Relaxed structures: P63/mmc MoTe2(0001) on P63/mmc BaAgSb(0001)

7 cells of MoTe2(0001) on 4 of BaAgSb(0001), with [41-50] along [11-20]; the film is strained by +3.3% and +3.3% in the plane and −2.0% along its normal. The learned potential PET-MAD placed the film on the substrate, for up to three pairs of terminations. DFT then relaxed up to 6 Å on each side of the interface, with the rest of the substrate held and the rest of the film rigid, and the same atoms of each slab alone.

The interface (20 Ag, 20 Ba, 28 Mo, 20 Sb and 56 Te atoms), relaxed in r2SCAN+rVV10:
144
Lattice="-9.6881 0 0 4.8441 -8.3902 0 0 0 64" pbc="T T F"
Ba 2.304 -4.26 7.222
Ba -0.118 -0.065 7.222
Ag -2.358 -6.955 9.049
Sb -4.843 -5.591 9.009
Ag -4.78 -2.76 9.049
Sb -7.264 -1.396 9.009
Sb 0.01 -5.586 9.248
Sb -2.412 -1.391 9.248
Ag 2.377 -7.018 9.29
Ag -0.045 -2.823 9.29
Ba -2.451 -4.209 11.415
Ba -4.873 -0.013 11.415
Ba -4.822 -8.376 11.469
Ba -7.244 -4.181 11.469
Sb -2.422 -6.992 13.756
Sb 2.422 -6.992 13.756
Ag -4.844 -5.593 13.756
Ag 0 -5.593 13.756
Sb -4.844 -2.797 13.756
Sb 0 -2.797 13.756
Ag -7.266 -1.398 13.756
Ag -2.422 -1.398 13.756
Ba -2.422 -4.195 16.058
Ba 2.422 -4.195 16.058
Ba -4.844 0 16.058
Ba 0 0 16.058
Ag -2.422 -6.992 18.36
Ag 2.422 -6.992 18.36
Sb -4.844 -5.593 18.36
Sb 0 -5.593 18.36
Ag -4.844 -2.797 18.36
Ag 0 -2.797 18.36
Sb -7.266 -1.398 18.36
Sb -2.422 -1.398 18.36
Ba -2.422 -4.195 20.662
Ba 2.422 -4.195 20.662
Ba -4.844 0 20.662
Ba 0 0 20.662
Sb -2.422 -6.992 22.964
Sb 2.422 -6.992 22.964
Ag -4.844 -5.593 22.964
Ag 0 -5.593 22.964
Sb -4.844 -2.797 22.964
Sb 0 -2.797 22.964
Ag -7.266 -1.398 22.964
Ag -2.422 -1.398 22.964
Ba -2.401 -4.191 25.272
Ba 2.426 -4.221 25.328
Ba -4.81 -0.007 25.261
Ba -0.025 -0.002 25.336
Ag -2.461 -7.002 27.502
Sb -7.253 -1.411 27.466
Sb -4.811 -5.593 27.59
Sb 0.04 -5.612 27.584
Ag -4.876 -2.817 27.556
Ag 2.464 -6.959 27.725
Ag 0.03 -2.763 27.655
Sb -2.409 -1.396 27.657
Ba -5.014 -0.036 29.646
Ba -2.339 -4.227 29.677
Te -4.737 -7.437 32.527
Te 2.186 -5.056 32.519
Te -0.563 -2.637 32.539
Te -1.28 -6.258 32.562
Te -4.115 -3.826 32.607
Te -6.825 -1.443 32.561
Te -3.298 -0.254 32.62
Mo -2.688 -7.841 34.294
Mo 0.818 -6.618 34.292
Mo -5.459 -5.478 34.298
Mo -1.969 -4.228 34.271
Mo 1.5 -3.074 34.28
Mo -4.754 -1.822 34.319
Mo -1.223 -0.653 34.303
Te -1.284 -6.231 36.021
Te -4.054 -3.848 36.031
Te -0.575 -2.666 36.035
Te -6.837 -1.446 36.046
Te -3.33 -0.235 36.044
Te -4.732 -7.439 36.064
Te 2.178 -5.043 36.055
Te -2.658 -7.832 39.433
Te 0.803 -6.633 39.433
Te -5.426 -5.435 39.433
Te -1.966 -4.236 39.433
Te 1.495 -3.037 39.433
Te -4.734 -1.839 39.433
Te -1.274 -0.64 39.433
Mo -4.731 -7.432 41.194
Mo -1.271 -6.234 41.194
Mo 2.189 -5.035 41.194
Mo -4.04 -3.836 41.194
Mo -0.579 -2.638 41.194
Mo -6.808 -1.439 41.194
Mo -3.348 -0.241 41.194
Te -2.655 -7.834 42.957
Te 0.805 -6.636 42.957
Te -5.423 -5.437 42.957
Te -1.963 -4.239 42.957
Te 1.497 -3.04 42.957
Te -4.731 -1.842 42.957
Te -1.271 -0.643 42.957
Te -4.731 -7.436 46.406
Te -1.271 -6.237 46.406
Te 2.189 -5.039 46.406
Te -4.039 -3.84 46.406
Te -0.579 -2.641 46.406
Te -6.807 -1.443 46.406
Te -3.347 -0.244 46.406
Mo -2.656 -7.836 48.167
Mo 0.804 -6.638 48.167
Mo -5.424 -5.439 48.167
Mo -1.964 -4.24 48.167
Mo 1.496 -3.042 48.167
Mo -4.732 -1.843 48.167
Mo -1.272 -0.645 48.167
Te -4.729 -7.435 49.926
Te -1.269 -6.237 49.926
Te 2.191 -5.038 49.926
Te -4.037 -3.84 49.926
Te -0.577 -2.641 49.926
Te -6.805 -1.442 49.926
Te -3.345 -0.244 49.926
Te -2.658 -7.831 53.295
Te 0.802 -6.632 53.295
Te -5.426 -5.434 53.295
Te -1.966 -4.235 53.295
Te 1.494 -3.037 53.295
Te -4.734 -1.838 53.295
Te -1.274 -0.639 53.295
Mo -4.733 -7.431 55.051
Mo -1.273 -6.233 55.051
Mo 2.187 -5.034 55.051
Mo -4.042 -3.836 55.051
Mo -0.582 -2.637 55.051
Mo -6.809 -1.438 55.051
Mo -3.35 -0.24 55.051
Te -2.655 -7.833 56.808
Te 0.805 -6.634 56.808
Te -5.423 -5.436 56.808
Te -1.963 -4.237 56.808
Te 1.497 -3.038 56.808
Te -4.731 -1.84 56.808
Te -1.271 -0.641 56.808

The strained slab of P63/mmc MoTe2(0001) alone (28 Mo and 56 Te atoms), relaxed in r2SCAN+rVV10:
84
Lattice="-9.6881 0 0 4.8441 -8.3902 0 0 0 38.4" pbc="T T F"
Te -4.719 -7.439 7.044
Te -1.26 -6.24 7.044
Te 2.2 -5.042 7.044
Te -4.027 -3.843 7.044
Te -0.567 -2.645 7.044
Te -6.795 -1.446 7.044
Te -3.336 -0.248 7.044
Mo -2.645 -7.838 8.795
Mo 0.816 -6.639 8.794
Mo -5.413 -5.441 8.794
Mo -1.952 -4.242 8.795
Mo 1.508 -3.043 8.795
Mo -4.721 -1.845 8.795
Mo -1.26 -0.646 8.795
Te -4.72 -7.439 10.546
Te -1.26 -6.24 10.546
Te 2.2 -5.042 10.546
Te -4.028 -3.843 10.546
Te -0.568 -2.644 10.546
Te -6.796 -1.446 10.546
Te -3.336 -0.247 10.546
Te -2.642 -7.834 13.955
Te 0.818 -6.636 13.955
Te -5.41 -5.437 13.955
Te -1.95 -4.239 13.955
Te 1.51 -3.04 13.955
Te -4.718 -1.841 13.955
Te -1.258 -0.643 13.955
Mo -4.716 -7.435 15.716
Mo -1.256 -6.236 15.716
Mo 2.204 -5.038 15.716
Mo -4.024 -3.839 15.716
Mo -0.564 -2.64 15.716
Mo -6.792 -1.442 15.716
Mo -3.332 -0.243 15.716
Te -2.64 -7.837 17.479
Te 0.82 -6.638 17.479
Te -5.408 -5.44 17.479
Te -1.948 -4.241 17.479
Te 1.512 -3.043 17.479
Te -4.716 -1.844 17.479
Te -1.256 -0.646 17.479
Te -4.716 -7.438 20.928
Te -1.256 -6.24 20.928
Te 2.204 -5.041 20.928
Te -4.024 -3.843 20.928
Te -0.564 -2.644 20.928
Te -6.792 -1.445 20.928
Te -3.332 -0.247 20.928
Mo -2.641 -7.839 22.69
Mo 0.819 -6.64 22.69
Mo -5.409 -5.442 22.69
Mo -1.949 -4.243 22.69
Mo 1.511 -3.045 22.69
Mo -4.717 -1.846 22.69
Mo -1.257 -0.647 22.69
Te -4.714 -7.438 24.448
Te -1.254 -6.239 24.448
Te 2.207 -5.041 24.448
Te -4.022 -3.842 24.448
Te -0.561 -2.644 24.448
Te -6.79 -1.445 24.448
Te -3.33 -0.247 24.448
Te -2.643 -7.834 27.818
Te 0.817 -6.635 27.818
Te -5.411 -5.437 27.818
Te -1.951 -4.238 27.818
Te 1.509 -3.039 27.818
Te -4.719 -1.841 27.818
Te -1.259 -0.642 27.818
Mo -4.718 -7.434 29.574
Mo -1.258 -6.236 29.574
Mo 2.202 -5.037 29.574
Mo -4.026 -3.838 29.574
Mo -0.566 -2.64 29.574
Mo -6.794 -1.441 29.574
Mo -3.334 -0.243 29.574
Te -2.639 -7.836 31.331
Te 0.821 -6.637 31.331
Te -5.407 -5.438 31.331
Te -1.947 -4.24 31.331
Te 1.513 -3.041 31.331
Te -4.715 -1.843 31.331
Te -1.255 -0.644 31.331
